Relaxed surfaces of Ag3Ga2Te5 (C2)

Miller indices refer to the conventional cell with roughly a = 13.6 Å, b = 6.3 Å, c = 14.2 Å, beta = 91.2°. A slab's termination, or an adsorbate's site, needn't be the most stable one. Unless it was free, the lattice is the bulk crystal's, which may come from another functional.

A (001) slab with CO2H added as an adsorbate (12 Ag, 1 C, 8 Ga, 1 H, 2 O and 20 Te atoms), relaxed in r2SCAN with the first 21 atoms held:
44
Lattice="6.3689 0 0 0 13.6429 0 0 0 28.5549" pbc="T T F"
Te 3.857 1.121 6.043
Te 5.097 9.858 7.189
Te 1.852 2.598 7.349
Ag 5.437 2.99 7.278
Ag 4.071 12.394 7.345
Ag 3.609 7.952 8.408
Ag 0.081 0.634 8.457
Te 4.725 5.255 8.741
Te 1.662 12.112 8.976
Ga 6.248 10.183 9.447
Ga 3.118 3.285 9.576
Te 1.39 8.037 10.025
Te 4.584 1.242 10.397
Ga 6.346 5.939 10.764
Ga 3.13 12.756 11.051
Te 1.517 3.947 11.517
Te 4.81 10.803 11.606
Ag 3.099 8.67 12.106
Ag 0.06 1.764 12.425
Te 4.865 6.609 12.854
Te 1.68 13.327 13.201
Ag 3.182 4.572 13.674
Ag 6.31 11.254 13.936
Te 4.684 2.378 14.484
Te 1.652 9.135 14.472
Ga 6.345 7.161 15.008
Ga 3.152 0.408 15.289
Te 1.374 5.045 15.721
Te 4.592 11.938 15.988
Ga 6.129 3.045 16.55
Ga 3.116 9.786 16.625
Te 4.856 7.8 17.088
Te 1.496 1.101 17.26
Ag 0.417 12.146 17.615
Ag 3.22 5.691 17.768
Ag 0.825 7.762 18.73
Ag 2.168 3.308 18.819
Te 5.034 3.631 18.785
Te 1.923 10.268 18.843
Te 1.498 5.603 20.252
H 3.015 8.018 20.501
C 3.487 6.244 21.035
O 3.731 7.558 20.972
O 4.253 5.47 21.518

A (001) slab with CO2H added as an adsorbate (12 Ag, 1 C, 8 Ga, 1 H, 2 O and 20 Te atoms), relaxed in r2SCAN with the first 21 atoms held:
44
Lattice="6.3689 0 0 0 13.6429 0 0 0 28.5549" pbc="T T F"
Te 3.857 1.121 6.043
Te 5.097 9.858 7.189
Te 1.852 2.598 7.349
Ag 5.437 2.99 7.278
Ag 4.071 12.394 7.345
Ag 3.609 7.952 8.408
Ag 0.081 0.634 8.457
Te 4.725 5.255 8.741
Te 1.662 12.112 8.976
Ga 6.248 10.183 9.447
Ga 3.118 3.285 9.576
Te 1.39 8.037 10.025
Te 4.584 1.242 10.397
Ga 6.346 5.939 10.764
Ga 3.13 12.756 11.051
Te 1.517 3.947 11.517
Te 4.81 10.803 11.606
Ag 3.099 8.67 12.106
Ag 0.06 1.764 12.425
Te 4.865 6.609 12.854
Te 1.68 13.327 13.201
Ag 3.28 4.496 13.606
Ag 6.322 11.244 13.904
Te 1.604 9.095 14.459
Te 4.731 2.344 14.564
Ga 6.293 7.139 15.055
Ga 3.184 0.327 15.306
Te 1.457 5.06 15.625
Te 4.615 11.851 15.978
Ga 0.016 3.012 16.478
Ga 3.033 9.8 16.606
Te 4.716 7.712 17.141
Te 1.572 1.043 17.25
Ag 3.134 5.497 17.874
Ag 6.351 12.396 18.134
Ag 0.833 7.681 18.655
Te 1.634 10.263 18.719
Te 5.316 3.766 18.783
O 4.838 0.34 18.954
Ag 2.56 2.896 19.164
Te 1.059 5.235 19.866
C 4.255 0.395 20.069
O 3.44 1.266 20.455
H 4.476 13.239 20.804

A (001) slab with CO2H added as an adsorbate (12 Ag, 1 C, 8 Ga, 1 H, 2 O and 20 Te atoms), relaxed in r2SCAN with the first 21 atoms held:
44
Lattice="6.3689 0 0 0 13.6429 0 0 0 28.5549" pbc="T T F"
Te 3.857 1.121 6.043
Te 5.097 9.858 7.189
Te 1.852 2.598 7.349
Ag 5.437 2.99 7.278
Ag 4.071 12.394 7.345
Ag 3.609 7.952 8.408
Ag 0.081 0.634 8.457
Te 4.725 5.255 8.741
Te 1.662 12.112 8.976
Ga 6.248 10.183 9.447
Ga 3.118 3.285 9.576
Te 1.39 8.037 10.025
Te 4.584 1.242 10.397
Ga 6.346 5.939 10.764
Ga 3.13 12.756 11.051
Te 1.517 3.947 11.517
Te 4.81 10.803 11.606
Ag 3.099 8.67 12.106
Ag 0.06 1.764 12.425
Te 4.865 6.609 12.854
Te 1.68 13.327 13.201
Ag 3.289 4.498 13.598
Ag 6.297 11.263 13.948
Te 4.717 2.321 14.527
Te 1.608 9.109 14.468
Ga 6.304 7.134 15.039
Ga 3.153 0.349 15.316
Te 1.457 5.063 15.598
Te 4.575 11.879 16.023
Ga 6.309 3.078 16.447
Ga 3.086 9.72 16.616
Te 4.758 7.679 17.144
Te 1.541 1.105 17.313
Ag 0.454 12.167 17.586
Ag 2.919 5.65 17.926
Te 5.109 3.909 18.579
Ag 0.851 7.608 18.747
Te 1.805 10.149 18.789
Ag 2.532 2.899 19.188
Te 0.99 5.164 20.009
O 3.112 3.25 21.444
O 2.828 5.494 21.369
C 3.318 4.41 21.831
H 4.011 4.561 22.678

A (001) slab (12 Ag, 8 Ga and 20 Te atoms), relaxed in r2SCAN with the first 21 atoms held:
40
Lattice="6.3689 0 0 0 13.6429 0 0 0 28.5549" pbc="T T F"
Te 3.857 1.121 6.043
Te 5.097 9.858 7.189
Te 1.852 2.598 7.349
Ag 5.437 2.99 7.278
Ag 4.071 12.394 7.345
Ag 3.609 7.952 8.408
Ag 0.081 0.634 8.457
Te 4.725 5.255 8.741
Te 1.662 12.112 8.976
Ga 6.248 10.183 9.447
Ga 3.118 3.285 9.576
Te 1.39 8.037 10.025
Te 4.584 1.242 10.397
Ga 6.346 5.939 10.764
Ga 3.13 12.756 11.051
Te 1.517 3.947 11.517
Te 4.81 10.803 11.606
Ag 3.099 8.67 12.106
Ag 0.06 1.764 12.425
Te 4.865 6.609 12.854
Te 1.68 13.327 13.201
Ag 3.244 4.53 13.629
Ag 6.286 11.264 13.949
Te 4.702 2.348 14.538
Te 1.624 9.128 14.45
Ga 6.314 7.174 15.006
Ga 3.163 0.354 15.29
Te 1.405 5.05 15.661
Te 4.574 11.896 16.026
Ga 6.304 3.009 16.478
Ga 3.066 9.748 16.605
Te 4.844 7.817 17.082
Te 1.541 1.036 17.312
Ag 3.246 5.667 17.63
Ag 0.429 11.983 17.636
Te 5.042 3.696 18.708
Ag 0.896 7.54 18.704
Ag 2.262 3.289 18.782
Te 1.912 10.079 18.863
Te 0.685 5.172 20.007
